Relaxed structures from a DFT study of W on Al's site at the antiphase boundary on (110) in RhAl (Pm-3m)

They can include metastable forms and reference structures, such as a clean host or a free molecule. Learned potentials proposed many of the starting structures, and made any amorphous part.

A guest at one site (Al65Rh66W), relaxed in r2SCAN:
132
Lattice="0 8.4251 0 -8.9361 0 0 -1.4894 0.828 23.3657" pbc="T T T"
Rh -8.933 1.665 0.918
Rh -5.955 1.665 0.918
Rh -2.975 1.665 0.918
Al -7.443 3.771 0.922
Al -4.465 3.771 0.921
Al -1.486 3.771 0.922
Rh -8.933 5.878 0.919
Rh -5.954 5.878 0.918
Rh -2.975 5.878 0.919
Al -7.443 7.983 0.921
Al -4.465 7.983 0.921
Al -1.486 7.984 0.922
Al -7.444 1.662 3.03
Al -4.465 1.662 3.026
Al -1.485 1.662 3.03
Rh -8.933 3.77 3.019
Rh -5.954 3.768 3.017
Rh -2.976 3.768 3.016
Al -7.444 5.873 3.031
Al -4.465 5.873 3.029
Al -1.486 5.873 3.031
Rh -8.933 7.98 3.019
Rh -5.955 7.98 3.016
Rh -2.975 7.981 3.016
Rh -8.934 1.658 5.115
Rh -5.953 1.658 5.11
Rh -2.978 1.658 5.11
Al -7.445 3.763 5.138
Al -4.465 3.763 5.135
Al -1.486 3.763 5.138
Rh -8.934 5.871 5.124
Rh -5.955 5.869 5.112
Rh -2.976 5.87 5.112
Al -7.444 7.975 5.136
Al -4.466 7.975 5.13
Al -1.487 7.976 5.136
Rh -8.934 3.735 7.207
Rh -5.955 3.754 7.195
Rh -2.977 3.754 7.195
Rh -8.934 7.982 7.202
Rh -5.952 7.962 7.19
Rh -2.979 7.962 7.19
Al -7.431 1.647 7.258
Al -4.465 1.645 7.264
Al -1.499 1.647 7.258
Al -7.445 5.854 7.267
Al -4.466 5.855 7.266
Al -1.485 5.854 7.266
Rh -8.931 1.577 9.336
Rh -5.953 1.579 9.296
Rh -2.974 1.577 9.297
Rh -8.933 5.787 9.298
Rh -5.95 5.788 9.306
Rh -2.979 5.787 9.305
Al -7.408 7.894 9.335
Al -1.524 7.892 9.335
Al -7.43 3.711 9.37
Al -4.467 3.691 9.377
Al -1.501 3.71 9.37
Al -4.467 7.91 9.372
W -8.938 0.416 11.565
Al -5.932 0.46 11.595
Al -2.999 0.459 11.597
Al -8.932 4.663 11.599
Al -5.922 4.666 11.601
Al -3.007 4.665 11.601
Rh -7.452 2.561 11.693
Rh -4.466 2.583 11.701
Rh -1.48 2.56 11.693
Rh -7.455 6.794 11.703
Rh -4.466 6.801 11.701
Rh -1.479 6.792 11.708
Al -8.933 2.531 13.749
Al -5.944 2.519 13.736
Al -2.986 2.519 13.737
Al -5.945 6.727 13.74
Al -2.986 6.727 13.741
Rh -7.434 4.624 13.776
Rh -4.464 4.622 13.803
Rh -1.494 4.622 13.779
Al -8.933 6.707 13.767
Rh -7.448 8.838 13.781
Rh -4.464 8.835 13.806
Rh -1.481 8.838 13.784
Rh -7.439 2.504 15.876
Rh -4.464 2.507 15.887
Rh -1.489 2.503 15.878
Al -8.932 4.611 15.854
Al -5.958 4.612 15.86
Al -2.972 4.612 15.861
Rh -7.44 6.72 15.882
Rh -4.465 6.714 15.888
Rh -1.489 6.72 15.883
Al -8.932 8.826 15.863
Al -5.946 8.824 15.874
Al -2.984 8.824 15.876
Al -8.933 2.503 17.966
Al -5.955 2.503 17.971
Al -2.975 2.503 17.971
Rh -7.444 4.607 17.976
Rh -4.465 4.607 17.98
Rh -1.486 4.607 17.977
Al -8.933 6.713 17.968
Al -5.954 6.713 17.973
Al -2.976 6.712 17.973
Rh -7.445 8.82 17.979
Rh -4.465 8.82 17.985
Rh -1.485 8.82 17.981
Rh -7.444 2.499 20.078
Rh -4.465 2.498 20.08
Rh -1.486 2.499 20.079
Al -8.933 4.605 20.075
Al -5.954 4.604 20.077
Al -2.976 4.605 20.076
Rh -7.444 6.711 20.079
Rh -4.465 6.71 20.081
Rh -1.486 6.711 20.079
Al -8.933 8.817 20.079
Al -5.956 8.817 20.079
Al -2.975 8.817 20.079
Al -8.932 2.496 22.182
Al -5.955 2.496 22.182
Al -2.975 2.496 22.182
Rh -7.444 4.602 22.181
Rh -4.464 4.602 22.182
Rh -1.486 4.603 22.181
Al -8.933 6.708 22.183
Al -5.955 6.708 22.183
Al -2.975 6.708 22.183
Rh -7.444 8.815 22.182
Rh -4.465 8.814 22.182
Rh -1.486 8.814 22.182

A guest at one site (Al65Rh66W), relaxed in r2SCAN:
132
Lattice="0 8.4251 0 -8.9361 0 0 -1.4894 0.828 23.3657" pbc="T T T"
Rh -8.933 1.666 0.921
Rh -5.954 1.666 0.92
Rh -2.975 1.665 0.921
Al -7.443 3.772 0.924
Al -4.466 3.772 0.924
Al -1.486 3.772 0.924
Rh -8.933 5.878 0.92
Rh -5.955 5.878 0.92
Rh -2.976 5.878 0.921
Al -7.443 7.984 0.925
Al -4.466 7.984 0.925
Al -1.486 7.984 0.924
Al -7.444 1.663 3.031
Al -4.466 1.663 3.031
Al -1.487 1.663 3.031
Rh -8.934 3.77 3.017
Rh -5.955 3.769 3.016
Rh -2.976 3.769 3.017
Al -7.444 5.876 3.031
Al -4.466 5.876 3.03
Al -1.487 5.876 3.032
Rh -8.934 7.982 3.017
Rh -5.955 7.983 3.017
Rh -2.975 7.983 3.017
Rh -8.934 1.66 5.112
Rh -5.956 1.66 5.111
Rh -2.976 1.66 5.111
Al -7.445 3.765 5.137
Al -4.466 3.766 5.134
Al -1.487 3.765 5.137
Rh -8.934 5.873 5.114
Rh -5.956 5.873 5.11
Rh -2.977 5.873 5.11
Al -7.445 7.977 5.139
Al -4.466 7.977 5.136
Al -1.487 7.977 5.139
Rh -8.935 3.753 7.195
Rh -5.955 3.757 7.189
Rh -2.978 3.756 7.189
Rh -8.935 7.968 7.2
Rh -5.955 7.967 7.192
Rh -2.979 7.967 7.192
Al -7.444 1.647 7.267
Al -1.487 1.646 7.267
Al -4.467 1.65 7.257
Al -7.444 5.861 7.264
Al -4.466 5.86 7.261
Al -1.487 5.861 7.265
Rh -8.933 1.581 9.305
Rh -5.95 1.581 9.291
Rh -2.979 1.581 9.29
Rh -8.932 5.789 9.301
Rh -5.953 5.792 9.294
Rh -2.977 5.79 9.295
Al -7.437 3.703 9.357
Al -4.468 3.695 9.37
Al -1.495 3.703 9.358
Al -7.438 7.91 9.372
Al -4.467 7.911 9.367
Al -1.496 7.909 9.372
Al -8.933 0.418 11.566
Al -5.936 0.448 11.58
Al -2.991 0.448 11.581
Al -8.932 4.692 11.576
Al -5.94 4.68 11.586
Al -2.987 4.679 11.587
Rh -7.423 2.569 11.68
Rh -4.468 2.586 11.694
Rh -1.506 2.571 11.682
Rh -7.434 6.794 11.705
Rh -4.466 6.795 11.687
Rh -1.498 6.794 11.706
W -8.931 2.515 13.684
Al -5.921 2.508 13.739
Al -3.009 2.509 13.737
Al -8.933 6.722 13.724
Al -5.929 6.725 13.725
Al -3 6.725 13.725
Rh -7.434 4.613 13.791
Rh -4.463 4.623 13.802
Rh -1.494 4.613 13.793
Rh -7.443 8.836 13.787
Rh -4.463 8.824 13.801
Rh -1.486 8.836 13.79
Rh -7.434 2.5 15.885
Rh -4.463 2.5 15.899
Rh -1.493 2.5 15.886
Al -8.932 4.617 15.878
Al -5.948 4.609 15.871
Al -2.98 4.609 15.871
Rh -7.436 6.713 15.87
Rh -4.463 6.712 15.89
Rh -1.491 6.713 15.871
Al -8.932 8.808 15.878
Al -5.949 8.817 15.868
Al -2.979 8.817 15.868
Al -8.932 2.498 17.977
Al -5.947 2.498 17.991
Al -2.982 2.498 17.991
Rh -7.442 4.603 17.983
Rh -4.465 4.607 17.986
Rh -1.488 4.603 17.983
Al -8.932 6.711 17.969
Al -5.958 6.711 17.974
Al -2.971 6.711 17.975
Rh -7.442 8.818 17.982
Rh -4.465 8.813 17.985
Rh -1.488 8.818 17.983
Rh -7.445 2.496 20.085
Rh -4.465 2.496 20.087
Rh -1.485 2.496 20.086
Al -8.933 4.604 20.081
Al -5.955 4.604 20.084
Al -2.975 4.605 20.084
Rh -7.444 6.709 20.081
Rh -4.465 6.708 20.082
Rh -1.486 6.709 20.082
Al -8.933 8.814 20.081
Al -5.954 8.814 20.084
Al -2.975 8.814 20.084
Al -8.932 2.495 22.188
Al -5.955 2.495 22.188
Al -2.975 2.495 22.188
Rh -7.444 4.602 22.184
Rh -4.465 4.601 22.186
Rh -1.486 4.601 22.185
Al -8.933 6.708 22.185
Al -5.954 6.707 22.186
Al -2.976 6.708 22.185
Rh -7.444 8.813 22.185
Rh -4.465 8.814 22.186
Rh -1.486 8.813 22.185

A guest at one site (Al65Rh66W), relaxed in r2SCAN:
132
Lattice="0 8.4251 0 -8.9361 0 0 -1.4894 0.828 23.3657" pbc="T T T"
Rh -8.933 1.666 0.924
Rh -5.955 1.666 0.923
Rh -2.976 1.666 0.925
Al -7.444 3.772 0.927
Al -4.465 3.772 0.928
Al -1.487 3.772 0.928
Rh -8.933 5.878 0.924
Rh -5.955 5.878 0.924
Rh -2.976 5.878 0.925
Al -7.443 7.984 0.931
Al -4.466 7.984 0.93
Al -1.485 7.984 0.931
Al -7.444 1.664 3.034
Al -4.466 1.664 3.034
Al -1.487 1.664 3.034
Rh -8.934 3.771 3.02
Rh -5.955 3.771 3.019
Rh -2.976 3.771 3.021
Al -7.444 5.876 3.035
Al -4.466 5.876 3.036
Al -1.487 5.876 3.035
Rh -8.933 7.983 3.02
Rh -5.955 7.983 3.02
Rh -2.976 7.983 3.021
Rh -8.934 1.662 5.113
Rh -5.956 1.661 5.112
Rh -2.976 1.661 5.113
Al -7.445 3.767 5.141
Al -4.467 3.767 5.141
Al -1.487 3.766 5.141
Rh -8.935 5.873 5.114
Rh -5.956 5.874 5.114
Rh -2.977 5.874 5.114
Al -7.444 7.978 5.14
Al -4.466 7.978 5.14
Al -1.487 7.978 5.14
Rh -8.935 3.756 7.198
Rh -5.957 3.755 7.195
Rh -2.977 3.756 7.195
Rh -8.935 7.967 7.194
Rh -5.956 7.968 7.194
Rh -2.977 7.968 7.194
Al -7.444 1.649 7.263
Al -4.466 1.649 7.26
Al -1.487 1.649 7.263
Al -7.445 5.86 7.268
Al -4.466 5.86 7.265
Al -1.486 5.86 7.268
Rh -8.933 1.578 9.294
Rh -5.951 1.579 9.29
Rh -2.978 1.579 9.29
Rh -8.933 5.791 9.304
Rh -5.955 5.787 9.297
Rh -2.975 5.787 9.297
Al -7.446 3.698 9.378
Al -4.467 3.699 9.373
Al -1.487 3.698 9.378
Al -7.444 7.911 9.37
Al -4.467 7.906 9.367
Al -1.489 7.911 9.37
Al -8.933 0.461 11.577
Al -5.939 0.463 11.567
Al -2.989 0.463 11.568
Al -8.933 4.673 11.596
Al -5.957 4.675 11.592
Al -2.971 4.674 11.593
Rh -7.443 2.582 11.685
Rh -4.466 2.587 11.68
Rh -1.489 2.582 11.686
Rh -7.439 6.807 11.683
Rh -4.466 6.796 11.683
Rh -1.493 6.806 11.684
Al -8.933 2.537 13.693
Al -5.945 2.517 13.706
Al -2.985 2.516 13.707
Al -8.933 6.696 13.69
Al -5.944 6.715 13.709
Al -2.987 6.715 13.709
Rh -7.435 4.617 13.801
Rh -4.465 4.617 13.786
Rh -1.494 4.617 13.802
Rh -7.431 8.824 13.787
Rh -4.465 8.829 13.785
Rh -1.497 8.824 13.788
W -8.931 8.821 15.839
Rh -7.434 2.497 15.877
Rh -4.463 2.505 15.882
Rh -1.493 2.496 15.88
Al -8.932 4.604 15.854
Al -5.931 4.606 15.854
Al -2.997 4.606 15.853
Rh -7.439 6.712 15.875
Rh -4.464 6.704 15.883
Rh -1.49 6.713 15.879
Al -5.921 8.818 15.859
Al -3.008 8.818 15.858
Al -8.931 2.515 17.991
Al -5.947 2.499 17.979
Al -2.981 2.499 17.98
Rh -7.435 4.602 17.971
Rh -4.464 4.602 17.987
Rh -1.492 4.602 17.973
Al -8.932 6.689 17.992
Al -5.947 6.706 17.979
Al -2.981 6.706 17.979
Rh -7.437 8.813 17.983
Rh -4.463 8.814 17.994
Rh -1.49 8.814 17.983
Rh -7.44 2.492 20.084
Rh -4.464 2.499 20.086
Rh -1.489 2.492 20.085
Al -8.932 4.601 20.082
Al -5.959 4.601 20.086
Al -2.971 4.602 20.086
Rh -7.44 6.71 20.085
Rh -4.465 6.703 20.086
Rh -1.489 6.71 20.086
Al -8.932 8.814 20.093
Al -5.945 8.814 20.103
Al -2.984 8.814 20.103
Al -8.933 2.495 22.189
Al -5.955 2.496 22.192
Al -2.975 2.496 22.193
Rh -7.444 4.601 22.186
Rh -4.465 4.6 22.187
Rh -1.486 4.601 22.187
Al -8.933 6.706 22.189
Al -5.955 6.705 22.192
Al -2.975 6.705 22.193
Rh -7.444 8.813 22.191
Rh -4.464 8.813 22.192
Rh -1.485 8.813 22.192

A guest at one site (Al65Rh66W), relaxed in r2SCAN:
132
Lattice="0 8.4251 0 -8.9361 0 0 -1.4894 0.828 23.3657" pbc="T T T"
Rh -8.936 1.662 0.929
Rh -5.951 1.662 0.928
Rh -2.975 1.67 0.929
Al -7.443 3.772 0.933
Al -4.47 3.772 0.935
Al -1.481 3.771 0.936
Rh -8.937 5.881 0.929
Rh -5.951 5.881 0.928
Rh -2.975 5.874 0.929
Al -7.443 7.984 0.945
Al -4.456 7.984 0.952
Al -1.495 7.984 0.952
Al -7.444 1.665 3.042
Al -4.466 1.666 3.045
Al -1.486 1.666 3.045
Rh -8.933 3.771 3.025
Rh -5.956 3.771 3.024
Rh -2.976 3.771 3.025
Al -7.444 5.876 3.042
Al -4.466 5.875 3.045
Al -1.486 5.875 3.045
Rh -8.932 7.984 3.03
Rh -5.954 7.984 3.03
Rh -2.975 7.984 3.03
Rh -8.934 1.662 5.12
Rh -5.956 1.663 5.12
Rh -2.976 1.662 5.121
Al -7.444 3.767 5.148
Al -4.465 3.767 5.149
Al -1.488 3.767 5.149
Rh -8.934 5.874 5.121
Rh -5.955 5.874 5.12
Rh -2.976 5.875 5.121
Al -7.443 7.979 5.152
Al -4.466 7.979 5.152
Al -1.486 7.979 5.152
Rh -8.935 3.756 7.201
Rh -5.956 3.757 7.201
Rh -2.977 3.757 7.203
Rh -8.933 7.969 7.203
Rh -5.954 7.969 7.202
Rh -2.975 7.969 7.203
Al -7.443 1.65 7.273
Al -4.465 1.65 7.273
Al -1.487 1.65 7.272
Al -7.443 5.861 7.274
Al -4.465 5.861 7.274
Al -1.486 5.861 7.273
Rh -8.933 1.577 9.301
Rh -5.954 1.578 9.302
Rh -2.974 1.577 9.302
Rh -8.932 5.788 9.3
Rh -5.953 5.789 9.303
Rh -2.973 5.789 9.304
Al -7.445 3.7 9.384
Al -4.466 3.699 9.384
Al -1.487 3.699 9.385
Al -7.444 7.911 9.384
Al -4.466 7.912 9.383
Al -1.487 7.911 9.385
Al -8.934 0.462 11.597
Al -5.954 0.462 11.597
Al -2.974 0.462 11.597
Al -8.933 4.675 11.602
Al -5.952 4.674 11.601
Al -2.976 4.674 11.602
Rh -7.446 2.586 11.685
Rh -4.467 2.585 11.684
Rh -1.487 2.586 11.686
Rh -7.445 6.797 11.685
Rh -4.467 6.797 11.682
Rh -1.487 6.796 11.686
Al -8.934 2.512 13.714
Al -5.954 2.514 13.711
Al -2.976 2.513 13.711
Al -8.934 6.722 13.714
Al -5.954 6.721 13.71
Al -2.976 6.721 13.71
Rh -7.443 4.617 13.789
Rh -4.464 4.617 13.789
Rh -1.484 4.617 13.789
Rh -7.445 8.829 13.782
Rh -4.465 8.829 13.779
Rh -1.486 8.829 13.783
Al -8.933 4.605 15.841
Al -5.958 4.606 15.838
Al -2.971 4.605 15.839
Al -8.934 8.818 15.828
Al -5.944 8.819 15.821
Al -2.986 8.818 15.821
Rh -7.44 2.494 15.87
Rh -4.465 2.501 15.869
Rh -1.489 2.494 15.871
Rh -7.44 6.714 15.87
Rh -4.464 6.707 15.869
Rh -1.489 6.714 15.871
Al -8.934 2.52 17.934
Al -5.947 2.5 17.948
Al -2.984 2.499 17.948
Al -8.934 6.683 17.934
Al -5.946 6.703 17.948
Al -2.984 6.704 17.948
Rh -7.436 4.601 17.976
Rh -4.466 4.601 17.964
Rh -1.495 4.601 17.978
Rh -7.439 8.812 17.966
Rh -4.467 8.813 17.962
Rh -1.493 8.812 17.966
Rh -7.436 2.496 20.073
Rh -4.465 2.502 20.076
Rh -1.494 2.495 20.077
Al -8.933 4.6 20.073
Al -5.935 4.6 20.073
Al -2.995 4.6 20.073
Rh -7.436 6.704 20.074
Rh -4.465 6.698 20.076
Rh -1.494 6.704 20.078
W -8.933 8.813 20.071
Al -5.923 8.813 20.075
Al -3.007 8.812 20.073
Al -8.932 2.516 22.208
Al -5.947 2.497 22.195
Al -2.982 2.497 22.195
Rh -7.435 4.6 22.18
Rh -4.464 4.6 22.193
Rh -1.493 4.6 22.181
Al -8.932 6.684 22.209
Al -5.947 6.703 22.195
Al -2.982 6.702 22.195
Rh -7.438 8.812 22.189
Rh -4.463 8.812 22.197
Rh -1.491 8.812 22.19

A guest at one site (Al65Rh66W), relaxed in r2SCAN:
132
Lattice="0 8.4251 0 -8.9361 0 0 -1.4894 0.828 23.3657" pbc="T T T"
Rh -8.938 1.666 0.929
Rh -5.948 1.666 0.928
Rh -2.974 1.666 0.934
Al -4.457 3.776 0.936
Al -1.493 3.776 0.937
Rh -8.941 5.878 0.92
Rh -5.945 5.878 0.918
Rh -2.975 5.878 0.931
Al -4.458 7.981 0.936
Al -1.493 7.98 0.937
Al -7.443 3.795 0.95
Al -7.443 7.961 0.951
Rh -8.936 3.768 3.028
Rh -5.951 3.768 3.028
Rh -2.976 3.775 3.028
Al -7.444 5.877 3.043
Al -4.47 5.877 3.045
Al -1.482 5.877 3.046
Rh -8.937 7.987 3.029
Rh -5.951 7.987 3.028
Rh -2.975 7.98 3.028
Al -7.443 1.664 3.055
Al -4.455 1.664 3.062
Al -1.496 1.664 3.063
Rh -8.933 1.662 5.127
Rh -5.955 1.662 5.126
Rh -2.976 1.663 5.128
Rh -8.934 5.875 5.122
Rh -5.956 5.875 5.121
Rh -2.977 5.875 5.121
Al -7.444 3.768 5.152
Al -4.466 3.769 5.155
Al -1.487 3.769 5.156
Al -7.444 7.979 5.152
Al -4.466 7.978 5.155
Al -1.487 7.977 5.156
Rh -8.933 3.756 7.206
Rh -5.956 3.757 7.205
Rh -2.976 3.756 7.207
Rh -8.934 7.968 7.206
Rh -5.956 7.968 7.205
Rh -2.977 7.969 7.207
Al -7.443 1.649 7.28
Al -4.466 1.649 7.28
Al -1.486 1.649 7.28
Al -7.443 5.862 7.276
Al -4.464 5.862 7.278
Al -1.488 5.862 7.276
Rh -8.932 1.576 9.307
Rh -5.953 1.576 9.306
Rh -2.975 1.575 9.308
Rh -8.934 5.788 9.304
Rh -5.954 5.789 9.306
Rh -2.973 5.789 9.307
Al -7.444 3.699 9.388
Al -4.466 3.7 9.389
Al -1.487 3.699 9.39
Al -7.444 7.91 9.39
Al -4.467 7.911 9.389
Al -1.487 7.911 9.39
Al -8.933 0.46 11.606
Al -5.954 0.461 11.605
Al -2.975 0.46 11.606
Al -8.933 4.675 11.604
Al -5.954 4.674 11.604
Al -2.974 4.674 11.605
Rh -7.445 2.584 11.687
Rh -4.466 2.585 11.687
Rh -1.488 2.584 11.688
Rh -7.443 6.797 11.691
Rh -4.468 6.796 11.687
Rh -1.487 6.796 11.689
Al -8.934 2.511 13.714
Al -5.955 2.511 13.714
Al -2.975 2.51 13.715
Al -8.933 6.723 13.718
Al -5.953 6.723 13.718
Al -2.977 6.723 13.716
Rh -7.443 4.617 13.788
Rh -4.464 4.616 13.787
Rh -1.485 4.617 13.789
Rh -7.444 8.829 13.789
Rh -4.465 8.829 13.787
Rh -1.485 8.828 13.79
Al -8.933 4.606 15.842
Al -5.954 4.608 15.839
Al -2.975 4.607 15.839
Al -8.933 8.817 15.842
Al -5.954 8.816 15.839
Al -2.975 8.816 15.839
Rh -7.444 2.498 15.867
Rh -4.465 2.497 15.866
Rh -1.486 2.498 15.868
Rh -7.443 6.71 15.873
Rh -4.464 6.71 15.873
Rh -1.484 6.71 15.873
Al -8.934 2.496 17.939
Al -5.945 2.496 17.932
Al -2.986 2.496 17.933
Al -5.959 6.708 17.948
Al -2.971 6.708 17.949
Rh -7.44 4.598 17.966
Rh -4.465 4.605 17.966
Rh -1.49 4.598 17.967
Al -8.933 6.708 17.951
Rh -7.44 8.817 17.966
Rh -4.465 8.81 17.966
Rh -1.49 8.817 17.967
Al -8.934 4.624 20.043
Al -8.934 8.79 20.044
Rh -7.439 2.494 20.066
Rh -4.467 2.494 20.06
Rh -1.493 2.494 20.067
Al -5.948 4.604 20.058
Al -2.983 4.604 20.058
Rh -7.436 6.707 20.074
Rh -4.466 6.706 20.064
Rh -1.495 6.707 20.076
Al -5.947 8.809 20.058
Al -2.983 8.809 20.059
W -8.933 2.494 22.18
Al -5.924 2.494 22.181
Al -3.006 2.494 22.18
Rh -7.437 4.603 22.178
Rh -4.465 4.608 22.18
Rh -1.493 4.603 22.182
Al -8.933 6.706 22.18
Al -5.935 6.706 22.181
Al -2.995 6.707 22.18
Rh -7.437 8.81 22.179
Rh -4.465 8.805 22.18
Rh -1.493 8.809 22.183
